Relaxed structures: amorphous Co56Ni16Ta16Zr12

A learned potential made each cell by melting and quenching, and DFT then relaxed it at 0 K.

A cell of the glass, with its volume free (Co56Ni16Ta16Zr12), relaxed in r2SCAN:
100
Lattice="10.9624 0 0 0 10.9624 0 0 0 10.9624" pbc="T T T"
Co 0.987 4.695 0.074
Co 8.053 7.974 0.059
Ni 2.492 9.566 0.121
Ni 3.404 3.844 0.219
Ta 3.733 1.042 0.365
Co 7.688 3.323 0.471
Co 5.428 7.44 0.485
Zr 6.883 0.929 0.641
Ta 0.596 0.136 0.673
Zr 10.601 8.382 0.653
Co 9.008 10.394 0.651
Ni 1.592 2.357 0.804
Ta 3.069 6.312 0.954
Co 5.452 5.108 1.276
Co 6.78 9.422 1.421
Co 5.319 2.765 1.697
Co 10.145 4.1 1.708
Co 0.584 6.243 1.745
Co 9.339 1.677 1.792
Co 9.155 6.373 1.809
Ta 4.209 9.268 1.946
Co 6.921 7.069 2.171
Co 1.786 4.289 2.285
Co 1.683 8.649 2.325
Co 2.376 10.955 2.534
Co 8.638 8.67 2.552
Ta 7.697 4.499 2.672
Co 5.401 0.47 2.758
Co 10.476 10.383 2.759
Co 7.237 2.072 2.869
Co 4.504 7.042 2.859
Ni 3.294 2.138 3.002
Co 8.146 10.915 3.016
Zr 0.52 2.039 3.196
Co 10.651 7.851 3.33
Zr 4.228 4.484 3.469
Ta 2.04 6.684 3.891
Ta 10.389 5.228 4.015
Ni 9.132 2.805 4.09
Co 6.309 6.017 4.123
Zr 6.359 8.93 4.197
Co 8.464 6.987 4.27
Co 3.376 8.857 4.318
Ni 5.602 2.483 4.451
Co 1.842 3.936 4.604
Ta 1.118 9.885 4.587
Ta 3.93 0.285 4.722
Co 9.295 9.546 4.775
Co 10.191 0.736 5.114
Co 4.462 6.939 5.246
Zr 7.312 0.873 5.448
Ni 1.792 1.558 5.383
Co 10.82 7.728 5.553
Co 10.856 3.193 5.685
Ni 3.789 2.796 5.835
Zr 7.899 4.332 5.836
Co 5.375 4.711 5.93
Co 3.093 5.233 6.044
Ni 0.779 5.584 6.196
Co 6.675 6.769 6.361
Co 8.011 8.584 6.431
Co 4.827 9.078 6.445
Ni 9.348 6.309 6.451
Zr 2.292 7.929 6.806
Ni 2.397 10.683 6.839
Co 4.957 0.511 6.882
Co 9.066 2.401 6.91
Co 0.05 9.581 6.873
Co 1.81 3.452 7.024
Ni 9.074 10.796 7.026
Co 6.148 2.626 7.364
Ta 0.328 1.212 7.529
Ni 4.425 6.601 7.598
Co 6.717 10.207 7.592
Co 4.282 4.146 7.867
Ta 10.424 4.397 7.98
Co 6.398 5.139 8.143
Co 0.133 6.974 8.189
Ta 3.419 1.933 8.288
Co 8.425 6.25 8.54
Ta 7.956 1.208 8.724
Ta 3.777 10.016 8.731
Zr 6.187 7.901 8.826
Zr 9.266 8.753 8.752
Co 8.139 3.789 8.887
Zr 2.339 5.382 8.895
Co 1.137 9.338 8.949
Ni 5.534 0.809 9.283
Ni 1.383 2.982 9.397
Co 1.797 0.568 9.548
Co 10.076 0.058 9.556
Co 3.589 7.763 9.81
Co 4.832 5.649 9.9
Ni 7.303 10.032 9.937
Ta 5.644 3.249 10.011
Co 1.29 7.248 10.169
Co 10.073 5.942 10.338
Zr 10.063 2.582 10.431
Co 5.075 9.772 10.705
Ta 7.405 5.637 10.793

A cell of the glass, with its volume free (Co56Ni16Ta16Zr12), relaxed in r2SCAN:
100
Lattice="10.9608 0 0 0 10.9608 0 0 0 10.9608" pbc="T T T"
Zr 5.079 0.875 0.061
Co 7.576 0.993 0.112
Co 3.725 2.991 0.181
Ta 5.596 7.523 0.427
Ta 8.173 9.198 0.532
Co 9.681 6.959 0.581
Ni 4.72 5.182 0.669
Co 2.362 4.989 0.87
Co 9.557 2.298 0.977
Co 10.646 9.122 1.089
Co 1.525 2.792 1.346
Co 3.208 7.314 1.333
Co 8.68 4.584 1.359
Ni 2.106 9.47 1.504
Ta 0.531 0.467 1.762
Co 7.691 7.08 1.9
Ni 4.449 9.626 1.867
Ni 7.264 2.57 1.981
Co 3.221 0.923 2.15
Zr 0.734 6.76 2.207
Co 8.78 0.216 2.254
Co 10.819 4.245 2.3
Ta 4.256 3.097 2.518
Co 6.755 9.272 2.466
Zr 6.451 5.046 2.651
Co 9.177 8.631 2.944
Ta 6.146 0.652 2.977
Co 5.225 7.462 2.967
Co 3.727 5.759 3.063
Co 10.256 2.122 3.205
Co 9.234 6.048 3.329
Co 0.529 9.098 3.348
Co 1.946 4.514 3.384
Co 8.688 3.732 3.66
Ta 2.979 8.268 3.811
Co 2.301 10.652 3.917
Ta 1.685 2.203 4.039
Ni 8.129 1.526 4.326
Co 5.211 9.672 4.341
Co 4.194 1.143 4.413
Ta 7.111 7.682 4.443
Ni 6.211 3.014 4.487
Co 7.697 10.123 4.64
Co 1.169 6.875 4.658
Zr 10.292 10.938 4.657
Co 3.794 3.535 4.93
Ta 10.873 4.65 4.889
Ni 5.338 5.46 5.029
Co 7.693 5.27 5.09
Zr 9.974 7.863 5.316
Co 2.976 5.731 5.421
Co 10.724 2.347 5.671
Co 4.7 7.61 5.709
Ni 1.237 9.279 5.77
Co 1.652 0.765 6.116
Ta 6.195 0.792 6.069
Ta 3.654 10.031 6.222
Zr 8.449 3.194 6.433
Co 3.887 1.693 6.642
Co 6.291 9.201 6.63
Ni 9.272 5.826 6.672
Co 8.616 0.656 6.805
Co 2.5 7.562 6.835
Co 0.765 5.942 6.88
Zr 2.166 3.657 6.991
Zr 5.516 3.813 7.179
Ta 6.803 6.572 7.174
Ni 8.633 8.519 7.332
Co 4.106 5.987 7.511
Co 0.22 7.978 7.718
Co 0.239 2.06 7.862
Zr 10.7 10.535 7.894
Co 10.524 4.263 8.074
Ni 2.291 9.457 8.28
Co 4.72 10.887 8.399
Co 2.24 0.878 8.522
Ni 6.618 1.878 8.544
Ta 4.761 8.331 8.518
Co 7.867 4.404 8.69
Zr 7.483 10.417 8.761
Co 4.102 2.237 8.874
Ni 1.678 5.481 8.962
Ta 9.348 6.5 9.018
Ta 8.988 2.193 9.287
Ni 5.803 5.773 9.313
Co 7.245 7.838 9.339
Co 3.817 4.473 9.351
Co 9.782 8.847 9.63
Co 1.921 3.125 9.682
Ni 3.577 6.702 9.956
Co 0.323 1.618 10.218
Zr 1.237 7.689 10.183
Co 0.97 10.255 10.262
Ni 3.461 9.435 10.462
Co 5.901 9.669 10.596
Co 9.724 0.067 10.729
Ta 6.452 3.534 10.652
Zr 10.788 4.443 10.691
Co 7.573 5.82 10.847
Co 2.509 0.877 10.884

A cell of the glass, with its volume free (Co56Ni16Ta16Zr12), relaxed in r2SCAN:
100
Lattice="10.9689 0 0 0 10.9689 0 0 0 10.9689" pbc="T T T"
Co 7.152 3.857 0.242
Zr 9.057 2.178 0.32
Co 3.173 10.958 0.445
Ni 7.022 6.19 0.745
Zr 0.538 4.992 0.875
Co 2.288 7.181 0.931
Ni 0.141 8.661 1.017
Zr 0.758 0.545 1.078
Co 4.863 1.46 1.074
Co 6.943 0.425 1.433
Zr 2.824 2.949 1.524
Zr 9.104 10.011 1.48
Ni 8.89 4.548 1.649
Co 7.041 8.445 1.678
Co 2.223 9.351 1.833
Ta 9.303 6.921 1.866
Co 5.045 7.134 1.938
Ni 10.934 2.812 2.106
Co 7.171 2.505 2.245
Ta 5.615 4.449 2.161
Ta 4.736 9.704 2.169
Co 3.038 5.549 2.408
Ni 2.888 0.48 2.949
Co 9.261 1.126 2.956
Ta 0.925 7.461 3.167
Ni 7.283 6.095 3.273
Co 0.122 9.977 3.283
Co 10.944 5.256 3.479
Ni 7.018 10.369 3.501
Ta 5.206 1.471 3.565
Co 3.434 7.856 3.568
Ni 1.568 3.563 3.746
Co 8.768 8.503 3.681
Zr 9.035 3.54 3.928
Co 3.943 3.609 3.98
Co 4.896 5.953 4.054
Ta 0.607 1.367 4.22
Ta 6.284 8.122 4.316
Co 7.521 1.66 4.504
Co 6.33 3.921 4.512
Co 2.538 5.508 4.683
Co 4.641 10.051 4.667
Co 9.219 10.557 4.677
Ta 2.1 9.653 4.811
Zr 9.303 6.43 5.087
Co 3.076 1.014 5.305
Ni 10.659 8.691 5.327
Co 1.037 6.808 5.606
Ni 9.582 1.691 5.987
Co 5.077 2.37 5.953
Co 2.691 3.244 5.983
Co 4.393 4.842 6.038
Ta 3.808 7.472 5.975
Zr 0.314 4.266 6.14
Co 8.324 8.596 6.117
Zr 6.995 10.907 6.166
Ta 7.488 2.967 6.636
Co 1.051 1.552 6.692
Zr 6.551 5.909 6.654
Co 6.018 8.49 6.939
Co 4.435 10.524 6.865
Co 1.715 8.302 7.202
Zr 10.449 10.426 7.216
Co 2.217 10.5 7.347
Co 2.364 5.5 7.393
Ni 9.063 4.799 7.491
Co 3.404 1.599 7.614
Ta 10.634 7.199 7.963
Co 8.198 7.062 8.14
Co 5.71 1.608 8.172
Co 1.805 3.204 8.245
Ta 4.506 3.847 8.266
Co 4.374 6.477 8.296
Co 8.22 9.333 8.311
Ni 8.187 0.979 8.384
Ta 10.173 2.564 8.384
Co 3.892 8.718 8.359
Co 6.098 10.351 8.613
Co 7.448 3.276 9.021
Ni 0.298 4.941 9.001
Co 1.427 0.885 9.081
Co 3.874 10.863 9.225
Co 6.368 5.301 9.384
Co 2.189 6.811 9.368
Co 10.092 9.221 9.674
Co 10.232 0.449 9.809
Zr 6.305 7.961 9.802
Ta 1.568 9.266 9.802
Co 3.252 2.043 9.978
Co 2.549 4.472 9.999
Ta 8.89 5.414 9.994
Co 6.477 1.513 10.319
Co 7.818 10.495 10.301
Ni 0.049 6.994 10.425
Co 0.743 2.749 10.482
Ni 4.952 3.5 10.713
Co 8.694 7.879 10.66
Co 3.805 8.564 10.79
Ta 4.311 5.895 10.85
Ni 5.525 10.292 10.882
